Relaxed structures from a DFT study of Pb on Si's site at the Frank partial of interstitial type in Si (Fd-3m)

They can include metastable forms and reference structures, such as a clean host or a free molecule. Learned potentials proposed many of the starting structures, and made any amorphous part.

The defect in the dipole's cell (PbSi623), relaxed in r2SCAN:
624
Lattice="20.0514 -20.3168 -0.0005 20.2121 20.3168 -0.0013 0 0 15.3992" pbc="T T T"
Si 25.353 -12.399 0.018
Si 18.645 -9.76 0.018
Si 14.113 -9.166 0.005
Si 20.893 -9.012 0.037
Si 14.132 -6.774 0.042
Si 25.556 6.794 0.04
Si 18.795 9.021 0.037
Si 25.575 9.186 0.002
Si 21.042 9.773 0.016
Si 14.336 12.398 0.017
Si 25.366 -10.057 0.054
Si 27.65 -9.532 0.095
Si 27.647 -7.153 0.107
Si 20.918 -6.661 0.075
Si 29.924 -6.618 0.096
Si 23.197 -5.974 0.094
Si 16.366 -5.9 0.066
Si 29.955 -4.244 0.105
Si 23.242 -3.595 0.132
Si 16.381 -3.52 0.116
Si 11.798 -2.814 0.119
Si 18.659 -2.739 0.124
Si 21.03 2.752 0.123
Si 27.864 2.883 0.079
Si 23.306 3.537 0.111
Si 16.447 3.603 0.136
Si 23.322 5.917 0.063
Si 16.491 5.979 0.096
Si 9.775 6.559 0.128
Si 18.769 6.67 0.076
Si 12.04 7.137 0.114
Si 12.038 9.517 0.095
Si 14.32 10.054 0.054
Si 25.53 -2.885 0.15
Si 25.464 -0.452 0.23
Si 18.706 -0.366 0.189
Si 20.981 0.379 0.187
Si 27.667 0.409 0.234
Si 14.162 2.892 0.164
Si 9.756 4.162 0.174
Si 14.172 0.471 0.277
Si 11.912 -0.297 0.423
Si 8.302 -1.34 1.473
Si 31.4 1.353 1.508
Si 6.015 -1.136 1.599
Si 33.686 1.148 1.6
Si 35.855 -1.946 1.738
Si 33.747 -1.116 1.655
Si 5.956 1.125 1.657
Si 3.847 1.955 1.741
Si 37.817 1.978 1.738
Si 22.092 18.35 1.734
Si 19.752 -19.148 1.754
Si 17.559 -15.998 1.841
Si 6.386 -4.767 1.841
Si 8.504 -3.636 1.84
Si 31.18 3.649 1.846
Si 33.3 4.78 1.844
Si 22.131 16.009 1.836
Si 19.946 19.158 1.752
Si 24.117 -16.062 1.87
Si 19.753 -15.207 1.857
Si 26.44 -13.254 1.942
Si 13.077 -13.209 1.871
Si 19.748 -12.877 1.899
Si 15.26 -12.232 1.89
Si 21.981 -12.153 1.919
Si 15.27 -9.875 1.927
Si 10.806 -9.575 1.893
Si 17.499 -9.019 1.946
Si 10.854 -7.196 1.888
Si 33.333 -4.732 1.899
Si 35.628 -4.245 1.868
Si 6.361 4.738 1.897
Si 28.837 7.214 1.89
Si 22.191 9.034 1.944
Si 28.884 9.592 1.892
Si 24.418 9.893 1.924
Si 17.704 12.154 1.918
Si 24.428 12.249 1.887
Si 19.938 12.885 1.897
Si 26.612 13.224 1.866
Si 13.253 13.257 1.942
Si 19.937 15.216 1.855
Si 28.738 -10.444 2.026
Si 21.999 -9.82 1.959
Si 24.272 -9.2 1.982
Si 31.005 -7.508 2.031
Si 24.286 -6.842 2.016
Si 17.517 -6.657 1.987
Si 26.561 -6.237 2.038
Si 12.975 -6.033 1.97
Si 19.78 -5.882 2.004
Si 12.966 -3.596 2.034
Si 19.814 -3.517 2.045
Si 15.226 -2.738 2.047
Si 24.461 2.758 2.044
Si 19.878 3.53 2.045
Si 26.719 3.618 2.031
Si 19.911 5.894 2.003
Si 26.713 6.055 1.97
Si 13.106 6.204 2.043
Si 22.172 6.672 1.985
Si 15.385 6.826 2.018
Si 8.692 7.494 2.038
Si 15.407 9.189 1.982
Si 17.682 9.819 1.958
Si 10.956 10.433 2.025
Si 26.597 -3.84 2.066
Si 28.913 -3.42 2.08
Si 22.103 -2.786 2.062
Si 22.128 -0.408 2.12
Si 17.565 0.421 2.12
Si 17.591 2.798 2.063
Si 10.79 3.155 2.133
Si 13.068 3.798 2.079
Si 15.301 -0.342 2.174
Si 24.395 0.363 2.168
Pb 28.76 -0.778 2.38
Si 10.876 0.717 2.422
Si 8.828 -0.07 3.335
Si 31.002 0.141 3.444
Si 5.039 -1.927 3.545
Si 32.595 -1.577 3.605
Si 2.885 -1.158 3.649
Si 7.155 1.595 3.576
Si 34.657 1.939 3.553
Si 20.763 -18.344 3.683
Si 36.848 -1.143 3.668
Si 2.848 1.154 3.665
Si 36.813 1.171 3.653
Si 18.934 18.356 3.682
Si 20.831 -16.002 3.777
Si 23.047 -15.264 3.798
Si 16.464 -15.229 3.771
Si 23.075 -12.951 3.841
Si 16.428 -12.907 3.811
Si 18.641 -12.1 3.828
Si 11.954 -10.231 3.819
Si 9.706 -6.541 3.803
Si 5.182 -4.216 3.757
Si 9.727 -4.151 3.788
Si 32.254 -3.863 3.819
Si 7.444 3.88 3.819
Si 29.968 4.178 3.799
Si 34.507 4.229 3.76
Si 29.986 6.565 3.808
Si 32.122 7.723 3.8
Si 27.737 10.251 3.817
Si 21.049 12.113 3.825
Si 27.783 12.615 3.796
Si 23.261 12.922 3.807
Si 16.614 12.959 3.84
Si 23.226 15.243 3.766
Si 16.646 15.273 3.797
Si 18.861 16.013 3.775
Si 25.355 -12.396 3.869
Si 25.369 -10.054 3.905
Si 18.646 -9.759 3.868
Si 27.654 -9.526 3.948
Si 14.114 -9.164 3.855
Si 20.895 -9.01 3.887
Si 14.132 -6.773 3.892
Si 20.92 -6.658 3.926
Si 23.2 -5.969 3.945
Si 16.367 -5.899 3.915
Si 23.322 5.917 3.914
Si 16.491 5.979 3.946
Si 18.769 6.67 3.925
Si 25.556 6.795 3.892
Si 18.795 9.021 3.886
Si 25.575 9.186 3.851
Si 12.038 9.518 3.948
Si 21.042 9.773 3.866
Si 14.32 10.055 3.905
Si 14.336 12.398 3.868
Si 27.653 -7.145 3.963
Si 29.93 -6.596 3.988
Si 29.954 -4.213 4.037
Si 23.25 -3.589 3.983
Si 16.381 -3.519 3.965
Si 25.541 -2.876 4.008
Si 11.798 -2.814 3.968
Si 18.659 -2.738 3.973
Si 18.706 -0.366 4.036
Si 20.98 0.379 4.036
Si 21.03 2.751 3.973
Si 14.162 2.892 4.013
Si 27.877 2.879 3.995
Si 23.306 3.536 3.964
Si 16.447 3.603 3.985
Si 9.756 4.163 4.024
Si 9.775 6.559 3.978
Si 12.04 7.138 3.965
Si 25.505 -0.442 4.144
Si 14.172 0.471 4.125
Si 11.912 -0.297 4.272
Si 27.704 0.431 4.436
Si 8.302 -1.34 5.323
Si 6.015 -1.136 5.448
Si 31.452 1.393 5.394
Si 33.777 -1.112 5.539
Si 5.956 1.125 5.506
Si 33.728 1.151 5.483
Si 19.752 -19.147 5.604
Si 35.877 -1.948 5.608
Si 3.847 1.955 5.59
Si 37.818 1.98 5.589
Si 22.092 18.351 5.583
Si 19.946 19.159 5.603
Si 24.118 -16.062 5.72
Si 17.561 -15.995 5.69
Si 19.756 -15.203 5.707
Si 13.083 -13.2 5.722
Si 19.753 -12.872 5.749
Si 15.265 -12.228 5.741
Si 10.807 -9.573 5.743
Si 10.854 -7.195 5.738
Si 6.386 -4.767 5.691
Si 33.334 -4.729 5.745
Si 35.63 -4.246 5.722
Si 8.504 -3.635 5.689
Si 31.197 3.682 5.704
Si 6.361 4.738 5.747
Si 33.318 4.793 5.699
Si 28.835 7.22 5.742
Si 28.883 9.597 5.743
Si 24.428 12.25 5.736
Si 19.938 12.885 5.746
Si 26.612 13.225 5.716
Si 19.937 15.216 5.704
Si 22.131 16.01 5.685
Si 26.44 -13.253 5.793
Si 21.987 -12.144 5.769
Si 15.272 -9.872 5.777
Si 22.009 -9.808 5.809
Si 24.285 -9.181 5.831
Si 17.5 -9.017 5.797
Si 17.516 -6.656 5.837
Si 12.976 -6.032 5.82
Si 26.706 6.072 5.83
Si 22.171 6.673 5.834
Si 22.19 9.034 5.794
Si 15.408 9.19 5.832
Si 17.682 9.82 5.808
Si 24.418 9.894 5.773
Si 17.704 12.155 5.767
Si 13.254 13.259 5.792
Si 28.739 -10.444 5.877
Si 31.007 -7.515 5.895
Si 24.308 -6.817 5.865
Si 26.589 -6.198 5.889
Si 19.778 -5.882 5.854
Si 26.625 -3.788 5.924
Si 12.965 -3.596 5.883
Si 19.811 -3.519 5.894
Si 22.098 -2.786 5.911
Si 15.226 -2.738 5.896
Si 17.59 2.798 5.913
Si 24.457 2.755 5.898
Si 19.877 3.531 5.894
Si 26.708 3.644 5.899
Si 13.068 3.798 5.929
Si 19.91 5.894 5.853
Si 13.106 6.204 5.893
Si 15.385 6.826 5.867
Si 8.692 7.494 5.888
Si 10.958 10.429 5.881
Si 28.901 -3.136 5.964
Si 22.101 -0.41 5.978
Si 15.3 -0.343 6.022
Si 17.565 0.421 5.969
Si 24.359 0.356 6.03
Si 10.79 3.155 5.983
Si 28.825 -0.685 6.296
Si 10.876 0.717 6.271
Si 8.827 -0.07 7.184
Si 30.876 0.093 7.213
Si 5.039 -1.926 7.395
Si 32.545 -1.58 7.438
Si 7.155 1.595 7.425
Si 34.687 1.946 7.425
Si 20.764 -18.342 7.533
Si 2.885 -1.158 7.499
Si 36.866 -1.142 7.531
Si 2.849 1.155 7.515
Si 36.835 1.171 7.515
Si 18.947 18.353 7.54
Si 20.832 -16 7.627
Si 23.049 -15.262 7.647
Si 16.472 -15.225 7.624
Si 5.182 -4.215 7.606
Si 9.726 -4.151 7.637
Si 29.964 4.178 7.647
Si 34.518 4.234 7.616
Si 32.121 7.722 7.65
Si 27.782 12.617 7.646
Si 23.226 15.245 7.615
Si 16.647 15.272 7.649
Si 18.864 16.012 7.627
Si 16.432 -12.904 7.662
Si 23.078 -12.948 7.691
Si 25.357 -12.391 7.718
Si 18.644 -12.098 7.678
Si 11.953 -10.231 7.669
Si 18.648 -9.757 7.718
Si 14.114 -9.165 7.705
Si 20.896 -9.009 7.737
Si 14.131 -6.773 7.742
Si 9.706 -6.54 7.653
Si 32.251 -3.868 7.666
Si 7.444 3.88 7.668
Si 29.983 6.566 7.658
Si 25.549 6.805 7.747
Si 18.795 9.021 7.735
Si 25.572 9.193 7.705
Si 21.042 9.774 7.715
Si 27.736 10.254 7.668
Si 21.049 12.114 7.674
Si 14.337 12.4 7.718
Si 23.26 12.924 7.656
Si 16.616 12.958 7.691
Si 25.372 -10.048 7.754
Si 27.657 -9.519 7.796
Si 27.654 -7.135 7.811
Si 20.921 -6.658 7.775
Si 29.918 -6.553 7.82
Si 23.201 -5.968 7.793
Si 16.366 -5.9 7.765
Si 23.242 -3.592 7.832
Si 16.379 -3.52 7.815
Si 11.797 -2.814 7.818
Si 18.656 -2.739 7.823
Si 21.026 2.752 7.825
Si 27.891 2.839 7.817
Si 23.302 3.537 7.815
Si 16.445 3.603 7.834
Si 23.319 5.918 7.765
Si 16.491 5.979 7.795
Si 9.775 6.559 7.828
Si 18.768 6.67 7.774
Si 12.041 7.136 7.817
Si 12.039 9.516 7.801
Si 14.321 10.055 7.755
Si 29.938 -4.151 7.857
Si 25.528 -2.88 7.858
Si 18.696 -0.366 7.89
Si 20.966 0.379 7.891
Si 14.161 2.891 7.862
Si 9.756 4.162 7.874
Si 25.514 -0.457 7.97
Si 14.169 0.47 7.974
Si 11.911 -0.297 8.121
Si 27.776 0.315 8.135
Si 8.303 -1.339 9.172
Si 31.399 1.356 9.196
Si 6.016 -1.136 9.297
Si 33.686 1.149 9.312
Si 35.851 -1.945 9.447
Si 33.741 -1.113 9.369
Si 5.957 1.125 9.355
Si 3.848 1.956 9.44
Si 37.831 1.982 9.449
Si 22.098 18.349 9.437
Si 19.762 -19.147 9.459
Si 17.566 -15.993 9.543
Si 6.386 -4.765 9.541
Si 8.504 -3.635 9.539
Si 31.19 3.654 9.545
Si 33.309 4.784 9.547
Si 22.133 16.009 9.536
Si 19.953 19.159 9.459
Si 24.118 -16.061 9.569
Si 19.759 -15.202 9.558
Si 26.441 -13.252 9.642
Si 13.079 -13.207 9.571
Si 19.755 -12.871 9.599
Si 15.263 -12.231 9.591
Si 21.989 -12.143 9.619
Si 15.271 -9.874 9.626
Si 10.806 -9.573 9.593
Si 17.499 -9.018 9.646
Si 10.853 -7.195 9.588
Si 33.331 -4.73 9.595
Si 35.627 -4.245 9.569
Si 6.362 4.74 9.596
Si 28.834 7.219 9.59
Si 22.188 9.037 9.643
Si 28.882 9.597 9.592
Si 24.413 9.902 9.623
Si 17.706 12.154 9.618
Si 24.426 12.256 9.586
Si 19.939 12.885 9.596
Si 26.612 13.227 9.566
Si 13.252 13.26 9.64
Si 19.939 15.215 9.555
Si 28.739 -10.44 9.724
Si 22.01 -9.808 9.659
Si 24.285 -9.181 9.681
Si 31 -7.491 9.73
Si 24.307 -6.817 9.715
Si 17.516 -6.657 9.686
Si 26.587 -6.198 9.738
Si 12.975 -6.033 9.67
Si 19.778 -5.882 9.703
Si 12.964 -3.597 9.733
Si 19.809 -3.518 9.744
Si 15.223 -2.739 9.747
Si 24.461 2.753 9.744
Si 19.872 3.532 9.743
Si 26.72 3.619 9.729
Si 19.907 5.896 9.703
Si 26.71 6.058 9.668
Si 13.107 6.2 9.742
Si 22.168 6.675 9.683
Si 15.385 6.825 9.717
Si 8.693 7.496 9.737
Si 15.409 9.188 9.681
Si 17.683 9.819 9.658
Si 10.954 10.443 9.723
Si 26.624 -3.788 9.771
Si 28.903 -3.143 9.819
Si 22.096 -2.786 9.76
Si 22.116 -0.409 9.817
Si 17.554 0.421 9.819
Si 17.586 2.798 9.763
Si 10.79 3.154 9.833
Si 13.068 3.795 9.778
Si 15.293 -0.343 9.873
Si 24.383 0.355 9.866
Si 28.821 -0.701 10.114
Si 10.876 0.716 10.122
Si 8.828 -0.07 11.035
Si 30.865 0.084 11.053
Si 5.043 -1.927 11.246
Si 32.538 -1.584 11.286
Si 7.156 1.594 11.275
Si 34.659 1.938 11.259
Si 20.771 -18.341 11.386
Si 2.89 -1.158 11.351
Si 36.847 -1.143 11.372
Si 2.854 1.155 11.366
Si 36.815 1.17 11.356
Si 18.933 18.354 11.384
Si 20.834 -15.999 11.478
Si 23.05 -15.262 11.498
Si 16.467 -15.228 11.472
Si 16.429 -12.907 11.512
Si 23.078 -12.949 11.541
Si 18.642 -12.099 11.527
Si 11.952 -10.233 11.518
Si 9.706 -6.54 11.503
Si 5.183 -4.216 11.457
Si 9.726 -4.151 11.488
Si 32.249 -3.872 11.517
Si 7.444 3.88 11.518
Si 29.964 4.17 11.49
Si 34.512 4.228 11.462
Si 29.984 6.561 11.503
Si 32.12 7.72 11.498
Si 25.571 9.194 11.547
Si 27.736 10.255 11.516
Si 21.049 12.113 11.525
Si 27.782 12.617 11.495
Si 23.261 12.924 11.509
Si 16.615 12.958 11.539
Si 23.227 15.244 11.467
Si 16.647 15.272 11.496
Si 18.863 16.012 11.475
Si 25.357 -12.393 11.567
Si 25.371 -10.049 11.604
Si 18.647 -9.759 11.567
Si 27.656 -9.521 11.646
Si 14.113 -9.166 11.554
Si 20.895 -9.01 11.586
Si 14.131 -6.774 11.591
Si 20.92 -6.659 11.624
Si 23.199 -5.97 11.643
Si 16.365 -5.901 11.615
Si 23.318 5.919 11.61
Si 16.491 5.979 11.646
Si 18.768 6.67 11.625
Si 25.548 6.806 11.582
Si 18.795 9.021 11.586
Si 12.039 9.513 11.639
Si 21.042 9.773 11.566
Si 14.321 10.054 11.603
Si 14.337 12.397 11.565
Si 27.653 -7.139 11.659
Si 29.917 -6.559 11.669
Si 29.936 -4.158 11.709
Si 23.24 -3.594 11.681
Si 16.378 -3.521 11.664
Si 25.526 -2.882 11.704
Si 11.797 -2.814 11.669
Si 18.655 -2.74 11.673
Si 18.694 -0.367 11.732
Si 20.963 0.379 11.726
Si 21.024 2.752 11.67
Si 27.889 2.837 11.661
Si 14.161 2.891 11.714
Si 23.3 3.539 11.657
Si 16.446 3.603 11.686
Si 9.756 4.162 11.723
Si 9.775 6.558 11.676
Si 12.04 7.135 11.661
Si 25.514 -0.458 11.817
Si 14.17 0.47 11.827
Si 27.779 0.312 11.948
Si 11.911 -0.297 11.973
Si 8.304 -1.34 13.023
Si 31.393 1.351 13.042
Si 6.018 -1.136 13.149
Si 33.731 -1.118 13.221
Si 5.958 1.125 13.207
Si 33.68 1.144 13.159
Si 19.755 -19.147 13.303
Si 35.843 -1.946 13.296
Si 3.849 1.955 13.292
Si 37.822 1.98 13.288
Si 22.095 18.35 13.283
Si 19.949 19.159 13.301
Si 24.118 -16.062 13.42
Si 17.562 -15.995 13.391
Si 19.756 -15.204 13.407
Si 13.078 -13.209 13.42
Si 19.752 -12.873 13.448
Si 15.261 -12.233 13.44
Si 10.806 -9.574 13.442
Si 10.854 -7.196 13.438
Si 6.386 -4.767 13.392
Si 33.336 -4.736 13.441
Si 35.63 -4.247 13.417
Si 8.504 -3.635 13.39
Si 31.188 3.65 13.391
Si 6.362 4.737 13.446
Si 33.306 4.782 13.394
Si 28.835 7.218 13.436
Si 28.883 9.595 13.44
Si 24.428 12.25 13.437
Si 19.938 12.885 13.446
Si 26.612 13.225 13.417
Si 19.938 15.215 13.404
Si 22.132 16.009 13.386
Si 26.44 -13.255 13.491
Si 21.986 -12.145 13.468
Si 15.269 -9.876 13.476
Si 22.007 -9.81 13.508
Si 24.282 -9.185 13.531
Si 17.498 -9.02 13.495
Si 17.515 -6.658 13.535
Si 12.975 -6.033 13.52
Si 26.704 6.072 13.505
Si 22.171 6.673 13.534
Si 22.19 9.035 13.494
Si 15.408 9.189 13.531
Si 17.682 9.819 13.508
Si 24.418 9.894 13.474
Si 17.704 12.154 13.467
Si 13.253 13.254 13.489
Si 28.738 -10.447 13.573
Si 31.007 -7.524 13.562
Si 24.304 -6.821 13.565
Si 26.585 -6.206 13.587
Si 19.776 -5.884 13.553
Si 26.619 -3.797 13.617
Si 12.965 -3.596 13.583
Si 19.808 -3.52 13.593
Si 22.095 -2.789 13.608
Si 15.225 -2.738 13.597
Si 17.59 2.798 13.613
Si 24.45 2.757 13.586
Si 19.876 3.531 13.594
Si 26.702 3.646 13.554
Si 13.068 3.798 13.629
Si 19.91 5.894 13.553
Si 13.106 6.204 13.592
Si 15.385 6.826 13.567
Si 8.692 7.492 13.586
Si 10.957 10.423 13.564
Si 28.896 -3.151 13.666
Si 22.094 -0.411 13.653
Si 15.3 -0.343 13.724
Si 17.565 0.421 13.67
Si 24.345 0.358 13.691
Si 10.79 3.155 13.683
Si 28.82 -0.693 13.928
Si 10.876 0.717 13.972
Si 8.828 -0.07 14.886
Si 30.853 0.086 14.908
Si 5.039 -1.927 15.095
Si 32.522 -1.589 15.137
Si 7.157 1.594 15.126
Si 34.665 1.939 15.098
Si 20.764 -18.344 15.233
Si 2.885 -1.158 15.199
Si 36.854 -1.144 15.214
Si 2.849 1.154 15.215
Si 36.818 1.169 15.2
Si 18.938 18.354 15.229
Si 20.831 -16.002 15.327
Si 23.047 -15.265 15.347
Si 16.464 -15.23 15.321
Si 5.182 -4.216 15.307
Si 9.727 -4.151 15.338
Si 29.965 4.172 15.335
Si 34.508 4.228 15.31
Si 32.119 7.72 15.348
Si 27.783 12.614 15.345
Si 23.226 15.243 15.316
Si 16.646 15.272 15.346
Si 18.862 16.012 15.324
Si 23.074 -12.953 15.39
Si 16.427 -12.908 15.361
Si 18.64 -12.101 15.377
Si 11.952 -10.233 15.368
Si 9.706 -6.541 15.353
Si 32.257 -3.883 15.363
Si 7.444 3.88 15.368
Si 29.983 6.561 15.352
Si 27.737 10.251 15.367
Si 21.049 12.113 15.375
Si 23.261 12.922 15.358
Si 16.615 12.958 15.389
